Relaxed surfaces of HfSnS2Se (Pnma)

Miller indices refer to the conventional cell with roughly a = 9.2 Å, b = 3.7 Å, c = 14.1 Å. A slab's termination, or an adsorbate's site, needn't be the most stable one. Unless it was free, the lattice is the bulk crystal's, which may come from another functional.

A (101) slab (8 Hf, 16 S, 8 Se and 8 Sn atoms), relaxed in r2SCAN+rVV10:
40
Lattice="3.7328 0 0 0 16.9114 0 0 0 32.485" pbc="T T F"
Sn 0.933 16.245 7.635
Se 2.8 1.077 8.457
S 0.933 6.752 9.806
S 0.933 15.048 9.932
Sn 0.933 4.113 10.205
Hf 2.8 16.576 10.775
S 2.8 9.564 11.385
Hf 2.8 7.072 11.492
S 0.933 1.231 11.587
Se 2.8 4.427 12.097
Se 0.933 12.403 12.66
Hf 0.933 9.807 13.145
S 2.8 15.595 13.067
S 0.933 7.259 13.272
Hf 0.933 0.249 13.944
Sn 2.8 12.687 14.592
S 2.8 1.715 14.821
S 2.8 10.025 14.871
Sn 0.933 4.812 15.285
Se 0.933 15.626 16.102
Se 2.8 6.427 16.383
Sn 2.8 0.329 17.2
S 0.933 12.028 17.614
S 0.933 3.427 17.664
Sn 0.933 9.366 17.893
Hf 2.8 4.892 18.541
S 2.8 14.794 19.213
Hf 2.8 12.246 19.34
S 0.933 6.458 19.418
Se 2.8 9.65 19.825
Se 0.933 0.715 20.388
S 2.8 3.91 20.898
Hf 0.933 14.981 20.993
S 0.933 12.489 21.1
Hf 0.933 5.477 21.71
Sn 2.8 1.029 22.28
S 2.8 7.005 22.553
S 2.8 15.301 22.679
Se 0.933 4.065 24.028
Sn 2.8 5.808 24.85

A (001) slab (4 Hf, 8 S, 4 Se and 4 Sn atoms), relaxed in r2SCAN+rVV10:
20
Lattice="3.7328 0 0 0 9.3248 0 0 0 28.3371" pbc="T T F"
Se 2.8 6.793 7.457
Sn 0.933 5.076 8.409
S 0.933 0.184 9.114
Hf 2.8 7.915 9.854
S 2.8 3.039 10.616
S 0.933 6.356 10.682
Hf 0.933 1.451 11.305
S 2.8 9.179 12.071
Sn 2.8 4.222 13.054
Se 0.933 2.413 13.797
Se 0.933 7.076 14.54
Sn 2.8 8.884 15.283
S 2.8 4.516 16.266
Hf 0.933 6.114 17.032
S 0.933 1.694 17.655
S 2.8 7.701 17.722
Hf 2.8 3.252 18.483
S 0.933 4.846 19.223
Sn 0.933 0.414 19.928
Se 2.8 2.13 20.88

A (100) slab (8 Hf, 16 S, 8 Se and 8 Sn atoms), relaxed in r2SCAN+rVV10:
40
Lattice="3.7328 0 0 0 14.1083 0 0 0 37.4944" pbc="T T F"
Sn 0.933 2.27 7.489
S 0.933 14.068 8.656
Se 2.8 3.198 9.172
Hf 2.8 0.689 10.249
S 2.8 12.65 11.502
S 0.933 1.498 11.808
Sn 0.933 4.689 12.239
Hf 0.933 13.395 13.127
S 0.933 7.115 13.393
Se 2.8 3.897 13.991
Se 0.933 10.956 14.12
S 2.8 0.055 14.674
Hf 2.8 6.413 14.951
Sn 2.8 11.754 15.904
S 2.8 8.532 16.304
S 0.933 5.586 16.545
Sn 0.933 2.364 16.837
Hf 0.933 7.716 17.897
S 0.933 14.044 18.037
Se 2.8 3.142 18.629
Se 0.933 10.196 18.866
S 2.8 6.99 19.458
Hf 2.8 0.662 19.597
Sn 2.8 9.418 20.657
S 2.8 12.64 20.95
S 0.933 1.478 21.191
Sn 0.933 4.7 21.59
Hf 0.933 13.467 22.544
S 0.933 7.109 22.82
Se 2.8 3.902 23.374
Se 0.933 10.951 23.504
S 2.8 0.061 24.101
Hf 2.8 6.341 24.367
Sn 2.8 11.743 25.255
S 2.8 8.552 25.687
S 0.933 5.595 25.992
Hf 0.933 7.743 27.245
Se 0.933 10.252 28.323
S 2.8 7.013 28.838
Sn 2.8 9.324 30.005

A (210) slab (16 Hf, 32 S, 16 Se and 16 Sn atoms), relaxed in r2SCAN+rVV10:
80
Lattice="11.9452 0 0 0 14.1083 0 0 0 25.3478" pbc="T T F"
S 7.892 8.347 7.485
S 1.919 12.815 7.485
Sn 2.439 10.026 7.638
Se 5.106 10.388 7.601
Se 11.079 10.774 7.601
Sn 8.412 11.136 7.638
S 11.257 7.372 8.282
S 5.284 13.79 8.282
S 3.275 7.192 8.535
Hf 5.604 7.995 8.522
Hf 11.576 13.167 8.522
S 9.248 13.971 8.535
Hf 2.996 0.462 8.85
Hf 8.969 6.592 8.85
S 0.564 1.363 8.991
Se 3.908 2.919 9.034
Se 9.881 4.135 9.034
S 6.537 5.691 8.991
Sn 6.425 1.797 9.195
Sn 0.453 5.258 9.195
Sn 11.468 9.375 10.171
Sn 5.495 11.787 10.171
Se 2.166 10.2 10.318
Se 8.139 10.962 10.318
S 5.531 8.577 10.835
S 11.503 12.585 10.835
Hf 3.055 7.777 10.954
Hf 9.028 13.385 10.954
S 8.889 7.102 11.186
S 2.916 14.061 11.186
S 6.695 0.049 11.437
S 0.722 7.005 11.437
Hf 0.533 0.834 11.464
Hf 6.506 6.22 11.464
Sn 3.764 2.612 11.776
Sn 9.737 4.442 11.776
S 10.042 1.468 11.9
S 4.069 5.586 11.9
Se 1.177 3.246 11.966
Se 7.15 3.808 11.966
S 3.21 8.522 13.448
Se 0.13 10.301 13.382
Se 6.102 10.862 13.382
S 9.183 12.641 13.448
Sn 9.487 9.666 13.572
Sn 3.515 11.496 13.572
S 6.557 7.103 13.91
Hf 0.774 7.888 13.883
Hf 6.746 13.275 13.883
S 0.585 14.059 13.91
S 4.363 0.048 14.161
S 10.336 7.007 14.161
Hf 10.197 0.723 14.394
Hf 4.224 6.331 14.394
S 7.721 1.523 14.513
S 1.749 5.531 14.513
Se 11.085 3.146 15.03
Se 5.113 3.908 15.03
Sn 1.784 2.321 15.176
Sn 7.756 4.733 15.176
Sn 6.827 8.851 16.152
Sn 0.854 12.312 16.152
Se 9.344 9.973 16.314
Se 3.371 11.19 16.314
S 0.743 8.418 16.357
S 6.715 12.745 16.357
Hf 10.255 7.517 16.498
Hf 4.283 13.646 16.498
S 9.976 0.138 16.813
Hf 7.648 0.941 16.826
Hf 1.675 6.113 16.826
S 4.004 6.916 16.813
S 1.995 0.318 17.066
S 7.968 6.736 17.066
Sn 10.813 2.972 17.71
Se 8.146 3.334 17.747
Se 2.173 3.72 17.747
Sn 4.84 4.082 17.71
S 5.36 1.293 17.863
S 11.333 5.761 17.863

A (112) slab (16 Hf, 32 S, 16 Se and 16 Sn atoms), relaxed in r2SCAN+rVV10:
80
Lattice="10.0442 0 0 2.7745 15.7188 0 0 0 27.264" pbc="T T F"
Se 9.336 0.295 7.196
S 2.45 1.76 7.55
S 8.946 9.488 7.524
S 5.883 2.631 7.695
Se 6.935 13.588 8.107
Hf 7.522 11.16 8.389
Sn 7.174 0.161 8.666
S 5.368 10.209 8.762
Sn 7.222 4.264 9.012
Hf 0.571 1.425 9.059
Se 10.757 6.649 9.143
Sn 3.021 8.149 9.106
Sn 4.535 12.785 9.058
Hf 3.907 2.786 9.161
S 11.77 10.229 9.568
Hf 9.696 8.919 9.84
Se 4.899 5.001 10.24
S 8.375 1.841 10.365
S 1.668 3.271 10.461
Se 10.963 13.785 10.492
S 7.374 7.746 10.562
S 8.322 11.038 10.63
S 4.017 15.49 10.714
S 4.586 1.265 10.921
Hf 6.075 9.838 11.258
Se 5.098 12.248 11.73
Sn 1.357 6.095 11.766
S 3.948 8.644 11.807
Sn 8.6 13.891 11.754
Hf 11.79 15.693 12.063
Hf 2.382 1.564 12.207
Sn 2.689 11.044 12.236
Sn 5.704 3.362 12.334
Se 9.021 5.003 12.349
S 10.293 8.52 12.358
Hf 8.154 7.403 12.882
S 6.894 0.15 13.351
S 10.253 1.715 13.494
Se 3.311 3.592 13.579
S 6.881 9.526 13.586
S 5.938 6.193 13.678
Se 9.508 12.127 13.685
S 2.566 14.004 13.77
S 5.925 15.569 13.913
Hf 4.664 8.316 14.382
S 2.526 7.199 14.906
Se 3.798 10.716 14.915
Sn 7.115 12.357 14.93
Sn 10.129 4.675 15.028
Hf 10.436 14.155 15.057
Hf 1.029 0.026 15.201
Sn 4.219 1.828 15.51
Se 7.72 3.471 15.534
S 8.87 7.075 15.457
Sn 11.462 9.624 15.498
Hf 6.743 5.881 16.006
S 8.233 14.454 16.343
S 8.802 0.229 16.55
S 4.497 4.681 16.634
S 5.445 7.973 16.702
Se 1.855 1.934 16.772
S 11.151 12.448 16.803
S 4.444 13.878 16.899
Se 7.92 10.718 17.024
Hf 3.123 6.8 17.424
S 1.048 5.49 17.696
Se 2.062 9.069 18.121
Hf 8.912 12.933 18.103
Sn 8.284 2.934 18.206
Sn 9.798 7.57 18.158
Hf 12.248 14.294 18.205
Sn 5.596 11.455 18.252
S 7.451 5.51 18.502
Sn 5.644 15.558 18.597
Hf 5.296 4.558 18.875
Se 5.884 2.13 19.157
S 6.936 13.087 19.569
S 3.873 6.231 19.74
S 10.369 13.959 19.714
Se 3.482 15.424 20.068

A (110) slab (16 Hf, 32 S, 16 Se and 16 Sn atoms), relaxed in r2SCAN+rVV10 with the first 28 atoms held:
80
Lattice="10.0442 0 0 0 14.1083 0 0 0 28.7717" pbc="T T F"
S 3.158 14.046 12.046
Hf 3.311 7.724 12.107
Sn 4.296 2.366 12.501
S 4.563 5.584 12.608
S 9.81 12.638 12.698
Sn 0.033 9.42 12.805
Hf 1.017 0.669 13.199
S 1.17 6.992 13.26
Se 6.729 10.967 13.475
Se 1.928 3.141 13.564
S 7.487 7.116 13.778
Hf 7.639 13.439 13.84
Sn 8.624 4.689 14.234
S 8.891 1.47 14.341
S 4.094 8.525 14.431
Sn 4.361 11.743 14.538
Hf 5.346 6.385 14.932
S 5.499 0.062 14.993
Se 1.013 10.196 15.208
Se 6.257 3.913 15.297
S 1.771 14.046 15.511
Hf 1.924 7.724 15.572
Sn 2.909 2.366 15.967
S 3.176 5.584 16.074
S 8.423 12.638 16.164
Sn 8.69 9.42 16.271
Hf 9.674 0.669 16.665
S 9.827 6.992 16.726
S 6.776 8.141 7.217
Sn 6.697 12.45 7.585
Se 9.275 4.338 7.837
Se 4.035 10.245 8.059
S 8.153 0.378 8.189
Hf 7.825 6.331 8.334
S 4.642 13.897 8.731
Hf 4.889 8.003 8.887
S 1.129 12.729 9.071
Sn 1.694 9.776 9.2
S 5.778 5.56 9.293
Sn 6.144 1.762 9.401
S 2.697 7.162 9.716
Se 7.873 11.127 9.675
Hf 2.482 0.527 9.853
Se 3.411 2.939 9.939
Hf 9.1 13.434 10.213
Sn 0.089 4.681 10.353
S 8.854 7.113 10.356
S 0.296 1.463 10.853
Sn 5.628 11.795 11.05
S 5.593 8.583 11.126
S 6.878 0.081 11.545
Hf 6.741 6.276 11.576
Se 7.792 3.898 11.772
Se 2.426 10.22 11.775
Se 0.515 3.166 16.997
Se 5.194 10.952 17
S 6.107 7.135 17.226
Hf 6.244 13.33 17.195
S 7.392 1.528 17.646
Sn 7.357 4.741 17.722
S 2.645 8.517 17.919
S 4.132 0.059 18.416
Sn 2.853 11.735 18.419
Hf 3.885 6.38 18.559
Se 9.575 9.993 18.833
Hf 0.459 7.581 18.919
S 0.244 0.107 19.056
Se 5.112 4.073 19.097
Sn 6.842 8.816 19.371
S 7.207 12.614 19.479
Sn 1.247 2.722 19.572
S 1.812 5.675 19.701
Hf 8.097 0.949 19.885
S 8.343 6.843 20.041
Hf 5.161 13.385 20.437
S 4.833 7.432 20.582
Se 8.95 3.191 20.713
Se 3.711 11.392 20.935
Sn 6.288 5.396 21.186
S 6.209 1.087 21.555

A (103) slab (12 Hf, 24 S, 12 Se and 12 Sn atoms), relaxed in r2SCAN+rVV10 with the first 36 atoms held:
60
Lattice="3.7328 0 0 0 31.3307 0 0 0 31.4531" pbc="T T F"
Sn 0.933 10.802 11.724
Se 2.8 7.553 11.818
Hf 0.933 1.011 12.787
S 2.8 2.732 12.836
S 2.8 30.56 12.786
S 0.933 15.111 12.895
S 2.8 18.341 12.946
Se 2.8 12.063 13.229
Se 0.933 27.594 14.025
S 0.933 21.315 14.308
S 0.933 5.594 14.418
S 2.8 24.545 14.359
Hf 2.8 7.315 14.467
S 0.933 9.096 14.468
Se 0.933 0.773 15.436
Sn 2.8 28.854 15.53
Sn 2.8 2.733 15.555
Hf 2.8 22.378 15.663
Hf 0.933 25.605 15.791
Sn 0.933 13.919 15.898
Sn 0.933 19.128 15.923
Se 2.8 15.878 16.017
S 2.8 7.556 16.985
Hf 0.933 9.337 16.986
S 2.8 11.058 17.035
S 0.933 23.437 17.094
S 2.8 26.667 17.145
Se 2.8 20.389 17.428
Se 0.933 4.589 18.224
S 0.933 29.641 18.507
S 2.8 1.54 18.558
S 0.933 13.92 18.617
Hf 2.8 15.641 18.666
S 0.933 17.422 18.667
Se 0.933 9.099 19.635
Sn 2.8 5.85 19.729
Se 2.8 30.464 7.579
Sn 0.933 28.544 7.718
Se 0.933 19.347 9.875
S 0.933 12.95 10.122
S 2.8 16.212 10.13
S 0.933 0.833 10.263
S 0.933 28.649 10.303
Hf 2.8 30.395 10.268
Hf 2.8 14.073 11.432
Hf 0.933 17.29 11.534
Sn 2.8 20.494 11.478
Sn 0.933 5.567 11.805
Sn 2.8 11.085 19.648
Hf 2.8 30.692 19.919
Hf 0.933 2.579 20.021
Sn 0.933 27.489 19.975
S 2.8 15.819 21.19
Hf 0.933 17.587 21.185
S 2.8 19.333 21.15
S 0.933 0.44 21.323
S 2.8 3.701 21.331
Se 2.8 28.635 21.578
Sn 2.8 19.439 23.735
Se 0.933 17.519 23.875

A (102) slab (8 Hf, 16 S, 8 Se and 8 Sn atoms), relaxed in r2SCAN+rVV10 with the first 20 atoms held:
40
Lattice="3.7328 0 0 0 23.3849 0 0 0 29.7677" pbc="T T F"
S 0.933 13.033 12.889
Sn 0.933 5.472 13.126
S 2.8 22.401 13.052
Hf 0.933 0.768 13.373
S 2.8 16.201 13.52
Se 2.8 7.378 13.595
S 2.8 2.452 13.73
Se 0.933 19.26 13.739
Sn 0.933 10.591 14.086
Hf 2.8 13.835 14.413
Hf 0.933 16.987 15.118
Sn 2.8 20.23 15.445
S 0.933 4.984 15.801
Se 2.8 11.561 15.793
Se 0.933 0.059 15.936
S 0.933 14.62 16.012
Hf 2.8 6.668 16.158
Sn 2.8 1.965 16.406
S 0.933 8.42 16.479
S 2.8 17.788 16.642
Sn 0.933 21.329 7.709
Se 2.8 23.246 7.911
S 0.933 20.973 10.27
Hf 2.8 22.697 10.545
S 0.933 1.052 10.859
S 0.933 20.456 18.552
S 2.8 6.447 18.681
Hf 0.933 8.196 18.975
S 2.8 0.142 19.168
Se 0.933 3.23 19.343
S 2.8 9.91 19.273
Sn 0.933 18.039 19.524
Hf 2.8 21.156 20.155
Hf 0.933 0.908 20.761
Sn 2.8 4.112 21.048
Se 2.8 18.813 21.349
Se 0.933 7.589 21.605
S 0.933 21.982 21.722
Sn 2.8 9.508 21.832
S 2.8 1.773 22.264

A (111) slab (16 Hf, 32 S, 16 Se and 16 Sn atoms), relaxed in r2SCAN+rVV10 with the first 30 atoms held:
80
Lattice="10.0442 0 0 1.3872 14.5277 0 0 0 28.4912" pbc="T T F"
Se 9.503 11.901 12.022
Se 9.031 4.616 12.108
Hf 8.12 7.103 12.344
Sn 5.683 2.954 12.39
S 6.869 9.301 12.368
Hf 2.405 1.14 12.663
Hf 10.414 14.215 12.966
Sn 7.136 12.401 13.239
S 5.95 6.053 13.261
Hf 4.698 8.251 13.285
Se 3.788 10.739 13.521
Se 3.315 3.454 13.607
S 0.234 1.645 13.963
S 2.558 7.266 14.231
S 6.886 0.122 14.26
Sn 1.42 9.732 14.368
Sn 10.011 4.796 14.627
S 4.545 14.406 14.734
S 8.874 7.262 14.763
S 11.197 12.882 15.031
Se 8.116 11.074 15.387
Se 7.644 3.789 15.473
Hf 6.733 6.277 15.709
S 5.481 8.474 15.733
Sn 4.296 2.127 15.755
Hf 1.017 0.313 16.029
Hf 9.027 13.388 16.331
S 4.563 5.227 16.627
Sn 5.748 11.574 16.604
Hf 3.311 7.424 16.65
Sn 3.787 10.817 7.499
S 5.233 8.678 7.558
S 2.341 0.404 8.044
S 5.808 1.033 8.016
S 1.722 9.115 8.266
Sn 3.22 7.063 8.414
Se 11.024 12.817 8.4
Se 10.504 5.789 8.562
Sn 7.209 2.865 8.891
S 8.279 10.12 8.883
Hf 9.657 8.124 9.297
Hf 3.914 1.636 9.411
Sn 8.681 12.96 9.617
Hf 0.562 0.244 9.713
Hf 6.197 9.152 9.792
Se 4.975 11.535 9.847
Se 4.945 4.013 9.949
S 7.458 6.944 9.893
S 1.659 2.405 10.62
S 8.371 0.887 10.761
S 3.962 8.095 10.868
Sn 2.701 10.545 10.981
Sn 1.328 5.465 11.095
S 4.593 0.571 11.501
S 10.372 8.05 11.592
S 2.607 13.602 11.742
Se 1.93 2.58 17.003
Se 2.301 9.837 16.976
S 8.839 0.913 17.284
S 6.842 13.954 17.485
S 1.21 6.373 17.608
Sn 8.482 3.901 18.123
S 7.415 6.407 18.178
Sn 10.04 8.767 18.152
S 3.089 13.566 18.181
S 9.782 12.105 18.342
Hf 5.294 5.289 18.929
Se 6.53 10.504 19.027
S 4.246 7.703 19.051
Se 6.262 2.993 19.223
Sn 2.821 1.267 19.34
Hf 10.897 14.238 19.307
Hf 7.553 12.875 19.565
Hf 2.234 6.637 19.775
Sn 4.268 11.598 20.106
S 3.353 4.634 20.408
Se 0.572 1.526 20.667
Se 10.784 8.414 20.714
S 5.623 13.483 20.94
S 9.117 14.07 20.956

A (111) slab (16 Hf, 32 S, 16 Se and 16 Sn atoms), relaxed in r2SCAN+rVV10:
80
Lattice="10.0442 0 0 1.3872 14.5277 0 0 0 28.2026" pbc="T T F"
S 2.261 14.334 7.647
S 4.394 0.228 7.675
Sn 1.586 6.469 7.889
S 10.204 8.489 7.939
Se 9.603 12.125 7.984
Se 9.383 4.963 8.275
Sn 5.789 2.076 8.511
S 6.837 9.218 8.475
Hf 8.292 7.305 8.942
Hf 2.502 0.879 9.058
Se 3.693 10.539 9.142
Sn 7.289 12.264 9.203
Hf 10.579 14.022 9.346
S 6.024 6.11 9.486
Se 3.551 3.231 9.598
Hf 4.909 8.387 9.752
S 0.26 1.656 10.326
Sn 1.444 9.777 10.264
S 6.952 0.108 10.401
S 2.637 7.267 10.431
Sn 10.053 4.662 10.912
S 4.569 14.308 11.141
S 8.938 7.222 11.257
S 1.247 12.839 11.348
Se 7.618 3.715 11.633
Se 8.188 11.067 11.574
Hf 6.704 6.158 11.945
Sn 4.336 2.106 12.032
S 5.557 8.481 12.076
Hf 1.016 0.391 12.332
Hf 9 13.346 12.568
Sn 5.782 11.575 12.701
S 4.526 5.219 12.855
Hf 3.278 7.473 12.951
Se 2.502 9.944 13.043
Se 1.988 2.648 13.265
S 8.864 0.81 13.603
S 6.889 13.81 13.787
S 1.175 6.52 13.85
Sn 10.181 9.082 13.95
Sn 8.52 3.793 14.253
S 7.482 6.354 14.352
S 3.155 13.592 14.415
S 9.837 12.065 14.599
Se 6.669 10.227 14.938
Se 6.154 2.93 15.16
Hf 5.379 5.402 15.252
S 4.131 7.656 15.348
Sn 2.875 1.3 15.501
Hf 11.089 14.056 15.635
Hf 7.641 12.484 15.871
S 3.1 4.393 16.126
Sn 4.321 10.768 16.17
Hf 1.953 6.717 16.257
Se 0.469 1.807 16.628
Se 1.039 9.159 16.569
S 7.41 0.036 16.855
S 9.763 5.653 16.945
S 5.476 13.094 17.061
Sn 8.648 8.212 17.291
S 6.019 5.608 17.772
S 1.705 12.767 17.802
Sn 7.213 3.097 17.939
S 8.397 11.219 17.877
Hf 3.748 4.487 18.451
Se 5.106 9.644 18.604
S 2.632 6.765 18.716
Hf 9.51 13.38 18.857
Sn 1.368 0.611 19
Se 4.964 2.335 19.06
Hf 6.155 11.995 19.144
Hf 10.409 5.569 19.261
S 1.82 3.656 19.727
Sn 2.868 10.798 19.692
Se 9.318 7.911 19.928
Se 9.098 0.749 20.218
S 8.497 4.386 20.263
Sn 7.071 6.405 20.313
S 4.263 12.646 20.527
S 7.784 13.068 20.556

A (211) slab (16 Hf, 32 S, 16 Se and 16 Sn atoms), relaxed in r2SCAN+rVV10 with the first 24 atoms held:
80
Lattice="11.9452 0 0 2.333 14.4061 0 0 0 26.7168" pbc="T T F"
S 5.28 0.293 11.632
Hf 13.714 14.084 11.61
S 8.998 0.296 12.231
Hf 2.897 0.912 12.253
S 0.489 1.603 12.868
Sn 6.237 2.516 12.873
S 7.817 8.775 13.017
S 11.253 7.323 13.084
Se 4.643 10.442 13.207
Sn 12.209 4.791 13.343
Hf 5.409 7.897 13.308
Se 3.663 3.209 13.353
Hf 8.869 6.509 13.409
Sn 2.069 9.615 13.374
Se 10.616 11.197 13.363
Se 9.635 3.964 13.509
S 3.025 7.083 13.633
S 6.461 5.631 13.7
Sn 8.041 11.89 13.844
S 13.79 12.803 13.849
Hf 11.381 13.494 14.464
S 5.28 14.11 14.486
Hf 0.564 0.322 15.107
S 8.998 14.113 15.085
Se 9.775 11.45 7.149
Se 3.51 12.478 7.464
Sn 7.113 11.226 7.631
S 11.249 7.162 7.933
S 6.491 14.293 7.866
S 7.574 8.44 7.973
Hf 9.867 9.081 7.996
Sn 12.96 13.186 8.026
S 7.524 0.679 8.792
Hf 4.256 14.388 8.947
S 11.528 0.885 9.368
Hf 5.266 1.346 9.485
S 2.826 2.111 10.04
Sn 8.594 2.556 10.009
Se 6.135 3.686 10.34
S 10.107 9.432 10.348
Hf 11.364 7.136 10.419
Se 7.046 11.107 10.38
Se 12.932 11.837 10.416
S 1.644 8.14 10.492
Hf 7.681 8.452 10.529
Sn 4.448 10.311 10.473
Se 12.204 4.691 10.593
S 5.331 7.713 10.776
Sn 2.714 5.937 10.907
S 8.832 6.266 10.852
Sn 10.342 12.446 10.876
S 4.214 13.268 11.112
S 10.064 1.139 15.604
Sn 3.936 1.96 15.841
Sn 11.564 8.469 15.81
S 8.947 6.693 15.941
S 5.446 8.14 15.865
Se 2.074 9.715 16.124
Sn 9.83 4.095 16.244
Hf 6.597 5.954 16.188
S 12.634 6.266 16.225
Se 1.346 2.569 16.301
Se 7.232 3.299 16.337
Hf 2.914 7.27 16.297
S 4.172 4.974 16.368
Se 8.143 10.72 16.376
Sn 5.684 11.85 16.707
S 11.452 12.295 16.676
Hf 9.012 13.06 17.232
S 2.75 13.522 17.348
Hf 10.022 0.018 17.769
S 6.755 13.727 17.925
Sn 1.318 1.22 18.691
Hf 4.412 5.325 18.72
S 6.704 5.966 18.744
S 3.03 7.244 18.784
S 7.787 0.113 18.851
Sn 7.165 3.18 19.086
Se 10.768 1.928 19.253
Se 4.503 2.956 19.568
